Relaxed surfaces of TaCsN2 (I-42d)

Miller indices refer to the conventional cell with roughly a = 6.1 Å, c = 9.0 Å. A slab's termination, or an adsorbate's site, needn't be the most stable one. Unless it was free, the lattice is the bulk crystal's, which may come from another functional.

A (101) slab (6 Cs, 12 N and 6 Ta atoms), relaxed in r2SCAN with the first 8 atoms held:
24
Lattice="6.2123 0 0 -3.1062 5.4 0 0 0 30.3546" pbc="T T F"
Cs 0 0.04 13.272
N 0.301 3.643 13.907
Cs 3.106 1.846 14.542
Ta 0 3.653 15.813
N -1.553 4.73 16.201
N -0.301 1.856 16.448
N 1.553 4.383 16.694
Ta 0 0.06 17.083
Cs -0.172 3.476 8.345
N 3.417 2.003 8.891
Cs 2.929 5.287 9.602
Ta 3.036 1.795 10.691
N 1.214 2.456 11.064
N 0.026 5.286 11.165
N 4.374 2.826 11.718
Ta -0.077 3.551 11.977
Cs 3.144 1.847 18.318
N 0.282 0.086 19.025
Cs 0.132 3.653 19.98
Ta 0.156 0.061 20.888
N 4.728 0.975 21.384
N 3.245 3.596 21.436
N 1.724 1.001 21.542
Ta 3.266 1.864 22.121

A (100) slab (8 Cs, 16 N and 8 Ta atoms), relaxed in r2SCAN with the first 14 atoms held:
32
Lattice="6.2123 0 0 0 8.8343 0 0 0 28.8046" pbc="T T F"
N 4.659 1.104 12.548
Ta 0 0 12.849
Ta 3.106 2.209 12.849
Cs 0 4.417 12.849
Cs 3.106 6.626 12.849
N 1.553 1.104 13.15
N 3.407 3.313 14.402
N 5.911 7.73 14.402
N 1.553 5.521 15.654
Cs 3.106 0 15.955
Cs 0 2.209 15.955
Ta 3.106 4.417 15.955
Ta 0 6.626 15.955
N 4.659 5.521 16.257
Cs 3.045 7.702 7.802
N 6.034 7.863 8.427
N 1.564 5.445 9.389
Ta 3.054 4.399 9.724
Cs 6.188 1.662 9.754
Ta 6.19 6.634 9.756
N 4.499 5.541 9.897
N 2.807 3.369 11.292
N 0.284 7.648 11.374
N 2.822 3.231 17.431
N 0.299 7.786 17.513
N 4.82 1.124 18.908
Ta 3.128 2.216 19.049
Cs 3.13 6.079 19.05
Ta 0.052 8.816 19.081
N 1.543 1.028 19.415
N 3.284 3.446 20.377
Cs 0.061 3.285 21.003

A (101) slab (12 Cs, 24 N and 12 Ta atoms), relaxed in r2SCAN with the first 22 atoms held:
48
Lattice="6.2296 0 0 -0.0345 10.77 0 0 0 31.625" pbc="T T F"
Cs 3.132 5.365 12.636
Cs 0 10.75 12.636
N 6.105 3.307 13.272
N 2.973 8.692 13.272
Cs 3.149 1.772 13.907
Cs 0.017 7.157 13.907
Ta 0.034 3.564 15.177
Ta 3.132 8.949 15.177
N 1.742 4.373 15.566
N 4.84 9.758 15.566
N 4.857 4.72 15.813
N 1.725 10.105 15.813
N 6.123 1.853 16.059
N 2.991 7.238 16.059
Ta 3.149 5.355 16.448
Ta 0.017 10.74 16.448
Cs 3.167 1.762 17.718
Cs 0.034 7.147 17.718
N 3.008 5.089 18.353
N 6.105 10.474 18.353
Cs 0.052 3.554 18.989
Cs 3.149 8.939 18.989
Cs 0.01 0.995 8.161
N 3.02 1.688 8.335
Cs 3.155 4.784 8.677
Ta 3.107 1.658 10.169
Ta -0.009 7.123 10.176
N 4.882 2.386 10.605
N 1.733 7.607 10.662
N 1.704 2.911 10.771
N 5.869 5.381 10.781
N 4.941 8.288 10.887
N 2.776 10.635 10.942
Ta -0.012 3.507 11.351
Ta 3.109 8.84 11.376
Ta 3.042 5.384 20.241
Ta -0.03 10.733 20.267
N 1.726 0.641 20.721
N 4.905 1.243 20.728
N 4.802 6.147 20.692
N 1.591 6.662 20.654
N 2.742 3.723 21.066
N 5.878 8.973 21.174
Ta 3.152 1.819 21.439
Ta 6.193 7.145 21.438
Cs 2.869 9.425 22.967
N 3.188 1.516 23.242
Cs 0.071 2.434 23.373

A (101) slab (12 Cs, 24 N and 12 Ta atoms), relaxed in r2SCAN with the first 22 atoms held:
48
Lattice="6.2296 0 0 -0.0345 10.77 0 0 0 31.625" pbc="T T F"
Cs 3.132 5.365 12.636
Cs 0 10.75 12.636
N 6.105 3.307 13.272
N 2.973 8.692 13.272
Cs 3.149 1.772 13.907
Cs 0.017 7.157 13.907
Ta 0.034 3.564 15.177
Ta 3.132 8.949 15.177
N 1.742 4.373 15.566
N 4.84 9.758 15.566
N 4.857 4.72 15.813
N 1.725 10.105 15.813
N 6.123 1.853 16.059
N 2.991 7.238 16.059
Ta 3.149 5.355 16.448
Ta 0.017 10.74 16.448
Cs 3.167 1.762 17.718
Cs 0.034 7.147 17.718
N 3.008 5.089 18.353
N 6.105 10.474 18.353
Cs 0.052 3.554 18.989
Cs 3.149 8.939 18.989
Cs 0.03 0.856 8.217
N 3.021 1.703 8.347
Cs 3.144 4.754 8.654
Ta 3.128 1.643 10.179
Ta -0.016 7.091 10.172
N 4.927 2.317 10.62
N 1.719 7.585 10.679
N 1.753 2.906 10.829
N 5.867 5.34 10.751
N 4.923 8.248 10.883
N 2.766 10.608 10.903
Ta 0.008 3.478 11.35
Ta 3.1 8.818 11.372
Ta 3.051 5.373 20.242
Ta -0.023 10.722 20.268
N 1.738 0.623 20.72
N 4.912 1.227 20.746
N 4.816 6.122 20.69
N 1.611 6.654 20.673
N 2.746 3.701 21.048
N 5.876 8.962 21.159
Ta 3.154 1.807 21.438
Ta 6.199 7.135 21.435
Cs 2.96 9.39 22.951
N 3.182 1.519 23.248
Cs 0.08 2.456 23.372
